Relaxed structures: Cr(110) on TiN(110) (rock salt structure)

The metal film is strained to fit the substrate, and the learned potential PET-MAD placed it. DFT then relaxed the substrate's upper half and the film's two nearest planes, with the rest of the film rigid.

The substrate's slab alone (18 N and 18 Ti atoms), relaxed in r2SCAN+rVV10:
36
Lattice="2.9876 4.2251 0 -5.9753 4.2251 0 0 0 26.3706" pbc="T T F"
N -4.482 4.226 5.5
N -1.494 4.226 5.5
N 1.493 4.226 5.5
Ti -1.494 2.112 5.639
Ti 1.494 2.112 5.639
Ti -1.494 6.337 5.639
N -2.988 2.112 6.949
N 0 2.112 6.949
Ti -2.988 4.225 6.859
Ti -0.001 4.225 6.859
Ti 2.987 4.225 6.859
N -2.988 6.338 6.949
Ti -1.494 2.113 8.447
Ti 1.494 2.113 8.447
N -4.481 4.225 8.447
N -1.494 4.225 8.447
N 1.494 4.225 8.447
Ti -1.494 6.338 8.447
N -2.988 2.112 9.946
N 0 2.112 9.946
N -2.988 6.338 9.946
Ti 0 0 9.973
Ti -2.987 4.225 9.973
Ti 0 4.225 9.973
Ti -1.494 2.112 11.543
Ti 1.493 2.112 11.543
N -4.482 4.225 11.46
N -1.494 4.225 11.46
N 1.494 4.225 11.46
Ti -1.494 6.337 11.543
Ti -2.988 4.224 12.769
Ti 0 4.224 12.769
Ti 2.987 4.224 12.769
N -2.988 2.112 12.902
N 0 2.112 12.902
N -2.988 6.337 12.902

The strained film alone (24 Cr atoms), relaxed in r2SCAN+rVV10:
24
Lattice="2.9876 4.2251 0 -5.9753 4.2251 0 0 0 26.3706" pbc="T T F"
Cr 0.867 1.652 15.046
Cr -1.622 2.356 15.046
Cr -4.112 3.06 15.046
Cr 2.361 3.764 15.046
Cr -0.128 4.469 15.046
Cr -2.618 5.173 15.046
Cr -1.125 0.948 17.121
Cr 0.369 3.06 17.121
Cr -2.12 3.765 17.121
Cr -4.61 4.469 17.121
Cr -0.627 5.877 17.121
Cr -3.116 6.581 17.121
Cr 0.867 1.652 19.199
Cr -1.623 2.356 19.2
Cr -4.112 3.06 19.199
Cr 2.361 3.765 19.2
Cr -0.129 4.469 19.199
Cr -2.618 5.173 19.2
Cr -1.125 0.948 21.282
Cr 0.369 3.06 21.282
Cr -2.121 3.765 21.282
Cr -4.61 4.469 21.282
Cr -0.627 5.877 21.282
Cr -3.116 6.581 21.282
